Orthorhombic HfZr2Ga4 from first principles

This crystal was modelled from HfTi2B4 (Immm; itself a constructed crystal) by replacing B by Ga, then replacing Ti by Zr.

How was it computed?
The geometry is from PBEsol (420 eV cutoff) under symmetry constraints. Values from the hybrid HSE06 and r2SCAN follow a separate relaxation.

Computing times, on virtual CPUs of a shared AMD EPYC server
Method | k-points | One run
PBEsol | 12×12×12 | 1.8 min on 1 CPU
r2SCAN | 12×12×12 | 77 s on 2 CPUs
HSE06 | 10×10×10 | 48 s on 16 CPUs
One run is the wall time to compute the 7-atom cell from scratch, at fixed geometry with those k-points, plus any analysis of its bands, orbitals and charges, which differs between methods.

The cell's proportions changed by 26% as it relaxed. HSE06 tends to make a metal's bands too wide and its moments too large, so a GGA is often nearer to measurement. The density of states is a broadened average over interpolated bands, and can be 20% or more from the value at the Fermi level itself.

Where are the atoms?
The crystal is orthorhombic (Immm). Its primitive cell in fractional coordinates:
a, b, c = 3.885, 3.749, 9.087 Å; α, β, γ = 101.91°, 102.34°, 90°
Ga 0.5669 0.5669 0.1339
Ga 0.4331 0.4331 0.8661
Ga 0.1502 0.6502 0.3003
Ga 0.8498 0.3498 0.6997
Zr 0.3098 0.8098 0.6196
Zr 0.6902 0.1902 0.3804
Hf 0 0 0

What does the calculation predict?
Property | Method and value
Formation energy (eV/atom) | PBEsol gives −0.572, HSE06 gives −0.600, r2SCAN gives −0.601
Volume per atom (Å³) | PBEsol gives 18.06, HSE06 gives 18.53, r2SCAN gives 18.46
Density of states at E_F (states/eV per atom) | PBEsol gives 0.43, HSE06 gives 0.34, r2SCAN gives 0.40

It has no band gap in PBEsol, and the states at the Fermi level are mainly Zr d and Hf d. It has none in HSE06 either. The machine-learned potential SevenNet-0 has no result, as it relaxes the crystal to another structure.